Relaxed structures: amorphous SiO2/HfO2 with an oxide layer of 75% Ti and 25% Sc

Each slab has the added oxide between SiO2 below and HfO2 above. Learned potentials melted, quenched and relaxed it. DFT then relaxed only its middle, for up to 12 steps.

A slab (Hf24O111Sc2Si24Ti6), relaxed in r2SCAN:
167
Lattice="10.5 0 0 0 10.5 0 0 0 29" pbc="T T F"
O 6.931 1.698 5.252
O 6.355 4.455 5.481
O 7.755 9.486 5.476
O 8.863 3.273 5.601
O 6.727 7.056 5.751
O 9.401 7.14 5.839
Si 7.271 3.165 5.896
Si 6.895 0.259 6.053
O 0.881 2.665 6.089
Si 8.002 7.991 6.138
O 5.298 10.439 6.055
O 4.234 6.1 6.166
Si 5.842 5.8 6.296
O 1.516 6.285 6.304
O 3.029 1.208 6.673
Si 10.006 3.238 6.738
O 3.01 3.944 6.696
Si 10.464 6.344 6.845
Si 2.876 5.554 6.889
Si 2.219 2.569 7.008
O 10.113 4.796 7.184
Si 4.367 0.51 7.259
O 7.133 3.147 7.508
O 7.339 0.576 7.612
O 8.03 8.326 7.722
O 6.109 5.636 7.884
O 9.803 2.257 8.056
O 5.075 1.674 8.161
O 4.183 9.731 8.221
O 10.271 7.116 8.269
Si 6.678 1.872 8.379
O 2.779 5.827 8.489
O 1.797 2.549 8.587
Si 8.895 7.682 8.927
Si 0.311 2.446 9.346
Si 6.636 5.564 9.428
O 7.794 6.71 9.643
O 4.04 7.685 9.662
Si 3.731 9.227 9.678
Si 3.686 6.138 9.798
O 7.173 1.687 9.874
O 2.183 9.649 9.929
O 9.309 8.828 9.986
O 7.473 4.325 10.097
O 5.16 5.484 10.116
O 0.569 1.215 10.338
O 10.027 3.537 10.326
O 4.682 9.829 10.849
Si 1.49 0.093 11.047
O 2.676 5.82 10.995
Si 8.669 3.969 11.149
Si 7.261 1.316 11.43
Si 9.314 9.298 11.532
O 8.174 10.491 11.717
O 2.777 0.707 11.913
O 0.331 9.816 11.913
O 5.723 1.282 12.008
O 8.066 2.651 12.048
Si 4.391 0.303 12.091
O 8.977 5.188 12.214
O 9.012 7.974 12.418
Si 2.867 6.452 12.48
O 2.709 8.05 12.478
O 6.834 6.586 12.745
O 4.354 6.006 12.93
Si 8.422 6.566 12.971
O 1.857 5.653 13.464
O 6.192 4.178 13.618
Si 5.747 5.711 13.608
O 4.408 10.232 13.638
Sc 2.283 8.992 14.169
Sc 7.363 2.84 14.358
O 0.63 7.994 14.414
O 1.239 0.388 14.588
O 8.684 6.593 14.626
O 6.551 1.08 14.657
O 9.301 2.393 14.733
Si 5.286 0.176 15.002
O 9.192 9.819 15.044
O 3.264 7.346 15.101
Ti 2.373 5.639 15.208
O 5.838 6.258 15.158
O 3.521 4.241 15.349
Ti 10.139 0.848 15.357
Ti 9.767 8.121 15.434
O 5.653 9.328 15.847
O 4.25 1.05 15.909
O 0.881 2.522 15.982
O 7.897 4.111 16.032
O 0.753 5.35 15.983
Hf 9.992 3.873 16.18
O 2.653 9.476 16.245
Hf 2.273 1.116 16.299
Hf 7.312 6.216 16.456
Hf 4.131 7.95 16.779
O 8.152 8.121 16.854
O 0.226 8.191 17.088
O 0.308 0.418 17.166
O 8.098 0.972 17.241
Hf 4.327 4.147 17.156
O 3.332 5.982 17.256
Ti 7.253 9.845 17.375
O 3.003 2.662 17.518
O 5.61 2.457 17.591
O 6.226 4.855 17.705
O 5.893 7.264 17.7
O 9.139 5.901 17.791
Ti 1.53 9.358 17.992
O 9.551 3.232 18.07
Hf 7.468 3.025 18.207
O 2.695 0.419 18.267
Ti 4.55 1.06 18.258
O 5.674 10.178 18.288
O 2.76 8.084 18.397
Hf 9.426 7.92 18.705
O 8.282 9.599 18.902
Hf 9.586 0.764 19.076
O 3.795 4.411 19.177
O 1.205 4.43 19.251
Hf 2.563 6.111 19.252
O 0.271 9.475 19.327
Hf 2.39 2.781 19.43
Hf 6.143 6.019 19.419
Hf 9.697 4.936 19.489
O 7.956 1.782 19.735
O 7.692 4.406 19.651
O 0.459 6.785 19.695
O 0.679 1.816 19.839
O 4.211 1.841 19.846
O 7.849 7.028 19.812
O 4.348 6.839 19.908
O 2.512 0.442 21.49
O 6.015 0.443 21.489
O 9.51 0.436 21.487
O 2.506 5.691 21.488
O 6.013 5.693 21.485
O 9.515 5.686 21.485
O 2.513 2.967 21.678
O 6.012 2.969 21.676
O 9.512 2.962 21.681
O 2.512 8.217 21.679
O 6.012 8.219 21.677
O 9.514 8.214 21.678
Hf 0.762 1.848 21.97
Hf 7.761 1.849 21.972
Hf 4.262 1.852 21.971
Hf 0.761 7.097 21.971
Hf 4.261 7.103 21.968
Hf 7.761 7.1 21.966
Hf 2.512 4.435 23.069
Hf 6.012 4.436 23.067
Hf 9.512 4.434 23.07
Hf 2.512 9.684 23.071
Hf 6.013 9.685 23.07
Hf 9.512 9.683 23.07
O 0.76 0.474 23.442
O 4.262 0.477 23.441
O 7.762 0.476 23.446
O 0.759 5.725 23.446
O 4.26 5.727 23.438
O 7.761 5.728 23.438
O 0.763 3.284 23.496
O 4.263 3.286 23.496
O 7.759 3.286 23.496
O 0.763 8.533 23.498
O 4.263 8.535 23.497
O 7.761 8.534 23.493

A slab (Hf24O111Sc2Si24Ti6), relaxed in r2SCAN:
167
Lattice="10.5 0 0 0 10.5 0 0 0 29" pbc="T T F"
O 0.493 5.216 5.271
O 2.573 7.153 5.459
O 10.473 7.84 5.714
O 10.097 2.412 5.874
Si 1.056 6.641 5.896
O 5.292 7.533 5.978
O 3.752 9.564 6.011
O 7.954 8.522 6.124
Si 0.107 3.94 6.263
O 7.368 5.939 6.338
Si 3.743 7.962 6.311
O 5.491 1.182 6.477
Si 6.806 7.455 6.594
O 10.063 10.273 6.601
O 2.925 1.389 6.75
Si 9.496 8.738 6.666
Si 4.159 0.345 6.903
O 8.011 1.134 7.011
Si 9.605 1.288 6.983
O 1.523 3.655 6.967
O 6.892 3.44 7.131
O 9.396 4.462 7.2
Si 6.64 1.864 7.408
Si 7.82 4.749 7.364
O 1.114 6.364 7.488
Si 2.595 2.684 7.64
O 3.295 7.754 7.875
O 3.906 3.559 7.959
O 6.683 7.696 8.206
O 9.544 8.254 8.227
O 5.128 5.672 8.428
O 4.412 10.347 8.439
O 10.08 1.79 8.477
Si 2.109 6.927 8.62
O 7.615 5.301 8.882
O 6.284 1.548 8.974
O 2.072 2.208 9.076
Si 4.027 4.717 9.08
Si 6.416 6.373 9.09
O 2.698 5.614 9.356
Si 10.474 8.808 9.545
Si 5.423 0.352 9.634
Si 0.65 1.542 9.636
O 1.358 7.959 9.576
O 0.469 10.386 9.789
O 6.521 9.919 10.447
O 4.491 4.248 10.551
O 4.358 0.822 10.737
O 6.144 6.324 10.705
O 9.599 8.236 10.758
O 0.212 2.491 10.894
O 9.92 5.212 11.263
Si 5.541 5.004 11.521
Ti 9.105 6.835 11.811
Si 10.312 3.745 11.872
O 6.625 3.857 11.862
Si 6.872 9.653 12.043
Si 4.148 0.352 12.253
O 7.443 8.157 12.293
O 2.895 9.933 12.597
O 7.9 0.224 12.796
O 9.04 3.301 12.808
O 5.438 9.976 12.782
O 1.075 3.949 12.891
O 4.852 5.5 12.91
O 4.089 1.801 13.038
Si 7.644 4.073 13.11
O 7.815 5.702 13.08
O 9.687 7.336 13.372
Ti 7.932 7.385 14.177
Si 8.586 0.03 14.264
O 10.173 0.211 14.293
Si 4.651 6.352 14.255
Sc 3.085 9.046 14.347
O 3.181 7.023 14.357
O 5.828 7.519 14.409
Ti 3.223 2.261 14.505
O 6.977 3.506 14.473
Si 1.283 4.076 14.487
O 2.93 4.156 14.758
O 8.089 9.099 14.845
O 2.764 0.539 15.071
O 1.187 2.524 15.07
O 0.558 5.37 15.107
O 1.512 8.701 15.509
O 8.08 0.978 15.578
O 8.11 6.548 15.747
O 4.929 5.797 15.791
Hf 0.808 0.535 15.894
O 4.412 2.267 15.881
Ti 1.364 6.86 15.947
O 4.543 9.384 15.947
Hf 7.045 2.694 16.248
Hf 5.709 7.67 16.532
Ti 4.066 0.462 16.74
O 8.669 3.722 16.761
Sc 3.895 4.285 16.756
O 9.938 9.848 17.042
O 2.386 5.823 17.075
O 5.955 0.874 17.241
O 0.068 7.243 17.202
O 2.26 0.117 17.362
O 5.823 3.837 17.435
O 7.073 8.962 17.392
Ti 8.207 10.444 17.373
Hf 8.896 5.849 17.474
O 0.301 1.718 17.636
O 6.823 6.501 17.882
O 2.719 3.202 18.037
O 0.071 4.749 18.093
O 4.48 7.998 18.161
O 7.984 1.616 18.289
Hf 9.542 3.056 18.58
O 3.949 0.958 18.774
Hf 10.389 8.716 18.768
Hf 1.855 4.791 18.946
Hf 1.914 1.34 18.954
O 4.034 5.339 18.989
O 8.156 4.546 19.054
O 9.013 7.198 19.136
Hf 5.84 1.182 19.247
Hf 6.156 4.811 19.165
O 8.708 9.706 19.15
Hf 7.258 8.173 19.292
O 1.834 6.706 19.787
Hf 3.858 7.201 19.762
O 1.083 10.059 19.767
O 0.891 3.022 19.856
O 6.207 9.869 19.943
O 6.082 2.995 19.986
O 5.958 6.708 20.07
O 4.798 1.277 21.576
O 10.049 1.274 21.572
O 4.798 4.781 21.578
O 10.05 4.776 21.568
O 4.798 8.277 21.579
O 10.047 8.275 21.569
O 2.078 1.274 21.776
O 7.328 1.273 21.762
O 2.08 4.772 21.772
O 7.329 4.774 21.763
O 2.079 8.275 21.774
O 7.325 8.271 21.77
Hf 0.966 3.023 22.057
Hf 6.213 3.023 22.053
Hf 0.966 6.524 22.054
Hf 6.211 6.521 22.061
Hf 0.965 10.023 22.057
Hf 6.213 10.024 22.056
Hf 3.552 1.274 23.164
Hf 8.799 1.271 23.154
Hf 3.551 4.773 23.165
Hf 8.801 4.771 23.153
Hf 3.551 8.274 23.166
Hf 8.802 8.27 23.155
O 4.848 3.027 23.53
O 10.097 3.026 23.528
O 4.848 6.524 23.54
O 10.097 6.521 23.525
O 4.85 10.026 23.534
O 10.098 10.02 23.528
O 2.406 3.024 23.589
O 7.655 3.021 23.577
O 2.405 6.524 23.585
O 7.656 6.519 23.583
O 2.407 10.024 23.588
O 7.657 10.024 23.578

A slab (Hf24O111Sc2Si24Ti6), relaxed in r2SCAN:
167
Lattice="10.5 0 0 0 10.5 0 0 0 29" pbc="T T F"
O 1.396 0.926 5.347
O 4.021 1.155 5.389
O 2.792 8.955 5.394
O 6.609 2.054 5.543
O 0.823 3.657 5.653
Si 2.76 0.124 5.807
O 9.337 1.757 5.795
O 4.261 6.503 5.844
O 4.731 3.863 5.917
Si 0.438 2.083 6.037
Si 5.057 2.26 6.075
O 1.676 6.366 6.242
Si 2.963 7.455 6.225
Si 7.914 2.068 6.548
O 9.622 5.495 6.454
Si 0.707 5.04 6.591
Si 5.08 5.308 6.642
O 6.716 5.609 6.655
Si 8.201 5.135 7.224
O 8.079 3.522 7.252
O 2.84 0.066 7.427
O 0.707 1.94 7.619
O 7.493 1.018 7.738
O 5.08 1.998 7.688
O 3.342 8.028 7.702
O 5.368 9.921 8.001
O 1.086 4.467 8.103
O 4.499 5.243 8.172
Si 3.788 9.513 8.195
Si 6.01 0.874 8.417
O 8.447 5.785 8.681
Si 0.792 3.009 8.822
O 9.936 2.67 9.678
Si 4.706 5.782 9.745
O 3.453 9.72 9.742
O 6.121 1.27 9.944
O 1.996 2.654 9.876
Si 7.577 6.177 9.956
O 7.228 7.777 9.95
O 6.231 5.262 10.071
O 4.734 7.337 10.229
O 3.563 5.154 10.751
O 10.183 0.095 10.857
Si 9.832 1.687 10.981
O 8.522 5.897 11.228
Ti 6.03 8.362 11.216
Si 3.036 9.712 11.287
Si 6.825 1.162 11.38
Si 2.054 2.198 11.447
O 8.302 1.812 11.487
O 1.643 8.889 11.481
O 2.732 0.761 11.698
O 6.745 10.096 11.782
O 9.537 8.254 11.861
Si 0.151 9.406 11.892
O 0.504 2.229 11.987
O 4.342 9.249 12.149
O 2.955 3.205 12.32
Si 3.251 4.801 12.307
O 5.831 1.876 12.431
Si 8.58 7.052 12.371
O 6.991 7.564 12.537
O 2.021 5.471 13.136
O 4.563 5.005 13.23
O 0.272 9.95 13.415
Sc 5.356 0.126 13.573
O 9.227 6.309 13.617
Sc 5.676 3.351 13.839
O 6.81 5.367 14.062
O 0.101 4.037 14.18
O 7.511 2.871 14.404
Hf 8.622 4.646 14.583
Si 1.288 5.144 14.551
O 4.712 1.844 14.737
O 3.638 7.045 14.718
O 6.889 0.13 14.763
Ti 5.299 6.016 14.84
O 3.964 9.833 14.988
Si 10.497 9.788 14.99
O 1.978 1.516 15.105
O 0.808 6.516 15.27
O 9.451 8.542 15.278
O 9.83 0.751 15.425
Ti 0.616 2.551 15.553
Si 4.021 8.316 15.604
Hf 7.875 1.397 15.808
O 1.908 4.178 15.751
O 5.223 4.553 15.839
Si 9.956 7.125 15.948
O 5.616 7.893 15.9
O 1.3 9.334 15.861
Ti 3.63 1.115 15.97
O 9.23 3.211 16.095
O 8.915 5.883 16.159
O 3.563 8.422 17.193
O 4.934 0.453 17.267
O 0.733 2.413 17.381
O 7.076 2.596 17.413
O 3.728 2.679 17.378
O 2.545 0.414 17.512
O 10.302 7.647 17.488
O 7.59 0.008 17.568
Hf 5.816 9.16 17.675
Ti 1.745 9.304 17.683
O 3.703 5.296 17.819
O 7.528 8.039 17.818
Hf 5.405 3.992 17.915
Hf 8.88 4.041 17.912
O 0.252 4.949 17.92
O 7.142 5.126 17.851
Hf 2.09 3.983 17.95
O 0.047 10.161 18.011
Ti 8.986 9.122 18.411
O 1.908 7.787 19.02
Hf 3.792 1.208 19.07
O 9.082 2.421 19.116
O 5.39 7.75 19.097
Hf 0.462 1.303 19.189
Hf 7.187 1.33 19.162
Hf 0.242 6.52 19.23
Hf 3.656 6.689 19.236
Hf 7.203 6.591 19.254
O 2.122 2.536 19.432
O 5.439 2.505 19.355
O 5.58 10.396 19.595
O 1.998 5.299 19.691
O 5.453 5.273 19.674
O 8.938 5.287 19.654
O 9.081 7.812 19.695
O 2.02 10.44 19.734
O 8.812 10.443 19.744
O 0.232 1.144 21.327
O 3.742 1.144 21.329
O 7.232 1.144 21.33
O 0.237 6.395 21.326
O 3.74 6.393 21.328
O 7.234 6.394 21.328
O 0.237 3.864 21.516
O 3.739 3.863 21.518
O 7.241 3.864 21.52
O 0.232 9.115 21.53
O 3.736 9.114 21.527
O 7.23 9.113 21.529
Hf 1.988 4.978 21.805
Hf 5.489 4.981 21.805
Hf 8.988 4.979 21.806
Hf 1.984 10.226 21.811
Hf 5.484 10.231 21.816
Hf 8.981 10.227 21.813
Hf 0.235 2.391 22.91
Hf 3.736 2.392 22.912
Hf 7.236 2.393 22.913
Hf 0.233 7.638 22.916
Hf 3.735 7.639 22.916
Hf 7.231 7.638 22.917
O 1.984 1.092 23.283
O 5.485 1.096 23.292
O 8.982 1.093 23.286
O 1.985 3.534 23.329
O 5.487 3.538 23.331
O 8.989 3.537 23.335
O 1.984 6.339 23.282
O 5.485 6.341 23.287
O 8.985 6.341 23.285
O 1.984 8.782 23.339
O 5.481 8.785 23.345
O 8.98 8.783 23.34

A slab (Hf24O111Sc2Si24Ti6), relaxed in r2SCAN:
167
Lattice="10.5 0 0 0 10.5 0 0 0 29" pbc="T T F"
O 1.267 0.123 5.301
O 0.49 7.967 5.406
O 6.557 0.323 5.496
O 2.345 2.781 5.473
O 9.202 10.196 5.542
O 3.813 0.568 5.614
O 9.549 5.747 5.794
Si 2.338 1.19 5.931
O 5.148 8.707 5.902
Si 0.176 9.542 5.874
O 1.743 5.409 5.959
O 7.135 4.186 6.12
O 4.388 4.452 6.187
Si 0.481 6.482 6.192
O 7.004 6.656 6.215
Si 5.132 10.328 6.159
Si 2.765 4.144 6.329
Si 7.849 10.387 6.427
Si 8.097 5.47 6.495
Si 6.256 7.944 6.834
Si 5.749 4.013 7.01
O 7.51 8.94 7.098
O 1.971 1.234 7.515
O 0.181 9.492 7.488
O 5.652 2.505 7.564
O 7.8 0.941 7.688
O 5.297 0.058 7.785
O 0.517 6.892 7.766
O 2.685 3.723 7.899
O 8.501 5.274 8.07
O 5.387 7.601 8.164
Si 6.307 1.23 8.336
O 5.978 4.854 8.401
Si 2.272 2.344 8.644
Si 0.326 8.301 8.556
O 1.893 8.491 9.023
Si 7.313 5.167 9.223
O 3.452 1.675 9.598
O 1.063 2.861 9.679
Si 5.628 7.599 9.784
O 6.469 1.621 9.855
O 9.957 7.98 9.874
O 6.779 6.443 10.083
O 7.773 3.965 10.218
O 0.472 5.5 10.212
O 4.094 7.585 10.377
Si 2.663 8.39 10.429
O 6.343 8.864 10.517
Si 7.38 2.512 10.844
Si 0.873 4.04 10.824
O 2.812 9.945 10.839
Si 0.195 6.942 10.942
Si 3.642 0.81 10.995
O 8.701 1.672 11.188
O 1.605 7.615 11.417
O 5.073 0.316 11.584
O 2.312 4.229 11.556
Si 6.128 9.643 11.933
O 10.257 3.806 12.038
O 3.148 1.819 12.142
O 6.521 2.675 12.191
O 9.686 6.693 12.171
O 10.221 0.003 12.521
O 7.531 10.24 12.489
Si 8.795 0.773 12.551
Si 3.078 3.35 12.674
Ti 9.012 5.099 12.765
O 4.51 4.078 12.933
O 7.132 5.061 12.853
Si 6.091 3.866 13.212
O 5.559 8.689 13.152
O 2.68 9.707 13.46
Ti 0.992 10.117 13.797
O 8.751 1.762 13.856
O 2.227 3.168 14.022
O 9.495 4.835 14.39
Sc 0.093 3.09 14.533
Ti 6.542 7.6 14.604
Ti 4.095 9.399 14.656
O 6.258 3.355 14.77
O 8.319 7.439 14.788
O 0.954 1.02 15.042
O 0.334 9.026 15.052
O 5.912 6.066 15.154
O 1.1 6.332 15.222
O 3.436 8.018 15.505
O 3.912 0.411 15.609
Ti 7.625 2.104 15.561
O 5.829 8.833 15.714
Sc 2.734 2.129 15.845
O 3.595 5.262 15.863
Hf 9.957 7.284 15.883
O 7.094 0.581 16.126
O 9.333 2.817 16.065
Si 1.985 5.282 16.072
O 1.252 3.838 16.161
Hf 5.508 4.595 16.516
Hf 0.494 10.322 16.821
O 4.173 2.965 16.992
O 7.131 2.941 17.217
O 9.52 8.925 17.154
O 1.802 8.989 17.335
O 7.379 5.321 17.403
Hf 3.628 7.367 17.385
Ti 5.82 9.948 17.378
O 1.669 1.546 17.515
O 9.939 6.016 17.486
O 2.054 5.995 17.595
Hf 9.089 4.095 17.686
O 5.057 6.086 18.011
O 4.319 9.06 18.106
O 7.079 9.059 18.093
O 9.338 2.167 18.537
O 5.638 0.989 18.571
Hf 4.099 2.376 18.903
O 0.216 10.455 18.949
Hf 7.295 2.083 19.138
O 0.18 4.138 19.087
Hf 8.852 9.011 19.089
Hf 6.661 5.662 19.234
Hf 0.88 6.054 19.215
Hf 0.807 2.164 19.257
O 5.544 3.655 19.263
Hf 1.917 9.257 19.314
O 0.115 7.857 19.44
O 2.605 3.475 19.649
O 8.002 4.067 19.64
O 2.671 7.354 19.605
O 2.777 0.573 19.73
O 7.933 7.224 19.714
O 8.096 0.307 19.782
O 1.442 2.125 21.347
O 6.685 5.625 21.338
O 6.688 9.12 21.346
O 6.688 2.131 21.353
O 1.433 5.629 21.351
O 1.435 9.119 21.353
O 3.966 2.123 21.546
O 9.214 2.127 21.541
O 3.959 5.624 21.54
O 3.963 9.123 21.541
O 9.213 5.627 21.55
O 9.214 9.128 21.554
Hf 2.851 0.373 21.832
Hf 8.101 0.377 21.837
Hf 2.849 3.874 21.83
Hf 8.098 3.877 21.831
Hf 2.845 7.374 21.835
Hf 8.101 7.376 21.831
Hf 0.185 2.127 22.93
Hf 5.434 2.124 22.936
Hf 0.183 5.626 22.938
Hf 5.436 5.624 22.923
Hf 0.186 9.125 22.94
Hf 5.434 9.121 22.928
O 1.479 0.376 23.303
O 6.727 0.374 23.304
O 1.478 3.877 23.303
O 6.728 3.881 23.303
O 1.478 7.376 23.313
O 6.727 7.371 23.299
O 4.288 0.372 23.359
O 9.539 0.383 23.365
O 4.287 3.875 23.357
O 9.537 3.875 23.36
O 4.287 7.374 23.355
O 9.536 7.377 23.365

A slab (Hf24O111Sc2Si24Ti6), relaxed in r2SCAN:
167
Lattice="10.5 0 0 0 10.5 0 0 0 29" pbc="T T F"
O 7.506 3.908 5.155
O 5.923 6.235 5.345
O 10.264 2.8 5.432
Si 8.931 3.667 5.941
Si 6.281 4.722 5.916
O 4.933 3.802 5.988
O 3.517 6.931 5.973
O 5.306 8.948 5.987
O 1.143 0.468 6.062
O 2.437 2.69 6.069
Si 5.055 7.336 6.21
O 4.754 1.205 6.28
Si 0.943 2.064 6.348
O 9.44 5.187 6.251
O 1.452 8.335 6.468
Si 3.985 2.627 6.617
O 1.377 5.684 6.793
Si 4.836 10.209 6.945
Si 2.263 7.018 6.977
Si 1.723 9.815 7.047
O 8.547 2.899 7.324
O 6.855 5.044 7.405
O 3.308 9.922 7.372
Si 10.419 5.594 7.472
O 5.298 7.05 7.797
O 0.447 2.175 7.917
O 3.798 2.827 8.222
O 10.167 6.987 8.249
O 5.816 10.239 8.251
Si 6.586 6.3 8.39
Si 9.658 3 8.502
O 7.691 7.498 8.455
O 1.031 9.946 8.469
O 2.628 7.058 8.557
O 10.247 4.505 8.654
Si 9.086 7.69 9.232
O 9.336 9.286 9.428
Si 5.731 0.062 9.823
Si 3.936 2.436 9.784
O 8.931 2.53 9.812
Si 0.261 9.967 9.845
O 6.378 5.683 9.88
O 4.368 0.903 10.017
Si 2.791 6.729 10.125
O 3.814 5.488 10.161
O 7.03 0.885 10.255
O 0.342 1.015 10.379
O 5.11 3.34 10.422
O 2.537 2.586 10.563
Si 5.202 4.923 10.712
O 9.074 6.971 10.686
O 5.652 9.275 10.787
O 1.466 6.268 10.87
O 3.412 8.002 10.928
Si 8.059 1.875 10.959
Si 1.176 2.147 11.291
O 0.613 9.267 11.285
O 0.302 3.444 11.557
Si 4.533 8.719 11.822
O 7.396 3.03 11.864
O 8.863 1.067 12.183
Sc 0.818 5.168 12.284
O 5.296 5.188 12.305
Si 8.786 7.243 12.255
Ti 10.458 0.012 12.508
O 8.543 8.833 12.524
O 1.306 1.23 12.656
O 7.512 6.382 12.723
O 3.944 9.883 12.791
O 5.256 7.731 12.869
Si 5.985 6.336 13.21
O 9.991 6.565 13.156
Hf 7.675 2.46 13.701
O 2.042 4.403 13.709
Ti 8.263 9.618 14.246
O 10.032 10.075 14.224
O 6.936 0.652 14.269
O 6.102 3.406 14.377
O 9.436 2.947 14.482
Ti 3.669 10.474 14.485
O 3.935 1.782 14.589
O 5.886 6.133 14.811
O 8.184 8.047 15.021
O 2.183 9.842 15.133
Sc 9.972 6.761 15.249
Si 4.883 2.903 15.301
Ti 2.154 4.67 15.416
O 1.374 6.229 15.516
O 4.835 9.901 15.938
Si 10.011 2.638 15.975
O 3.955 4.036 16.023
Ti 6.361 0.455 16.231
O 0.262 1.23 16.182
O 8.022 10.217 16.225
O 0.806 3.644 16.352
O 10.389 8.292 16.421
O 5.668 2.144 16.532
Ti 6.675 6.326 16.467
O 8.474 6.25 16.592
Hf 0.922 9.996 16.721
O 8.738 2.848 16.937
O 6.353 7.937 17.26
Hf 8.55 8.508 17.357
O 6.286 4.914 17.619
O 2.652 10.138 17.948
O 6.25 0.005 18.078
O 2.674 5.089 18.073
Hf 4.574 9.243 18.095
O 9.839 9.994 18.117
Hf 4.522 3.98 18.4
O 9.891 4.701 18.401
Hf 1.175 3.751 18.537
Hf 7.911 3.791 18.572
O 3.124 2.535 18.744
O 3.978 7.656 18.947
O 8.67 7.574 19.049
O 0.746 1.895 19.193
O 6.011 2.822 19.166
O 8.332 2.025 19.514
O 1.015 7.214 19.534
Hf 2.574 0.822 19.701
Hf 9.767 0.567 19.781
Hf 6.533 1.002 19.834
Hf 9.808 6.202 19.796
Hf 2.736 6.327 19.763
O 4.505 10.403 19.941
O 4.309 4.865 20.127
O 8.163 4.841 20.232
O 1.169 4.729 20.272
O 7.988 10.146 20.287
O 1.061 10.157 20.319
O 2.789 0.837 21.897
O 6.29 0.841 21.897
O 9.79 0.836 21.898
O 2.788 6.084 21.881
O 6.285 6.088 21.88
O 9.792 6.085 21.884
O 2.789 3.554 22.081
O 6.291 3.559 22.084
O 9.793 3.555 22.079
O 2.788 8.809 22.088
O 6.29 8.813 22.091
O 9.788 8.809 22.088
Hf 1.041 4.671 22.363
Hf 4.539 4.67 22.362
Hf 8.043 4.671 22.36
Hf 1.039 9.923 22.379
Hf 4.539 9.923 22.379
Hf 8.04 9.925 22.381
Hf 2.79 2.086 23.479
Hf 6.291 2.089 23.478
Hf 9.792 2.089 23.478
Hf 2.788 7.33 23.47
Hf 6.288 7.331 23.47
Hf 9.789 7.332 23.471
O 1.042 6.035 23.839
O 4.537 6.034 23.838
O 8.037 6.036 23.834
O 1.042 0.789 23.855
O 4.54 0.789 23.854
O 8.04 0.791 23.856
O 1.039 3.233 23.897
O 4.538 3.232 23.895
O 8.043 3.234 23.893
O 1.037 8.477 23.901
O 4.537 8.475 23.899
O 8.04 8.477 23.903
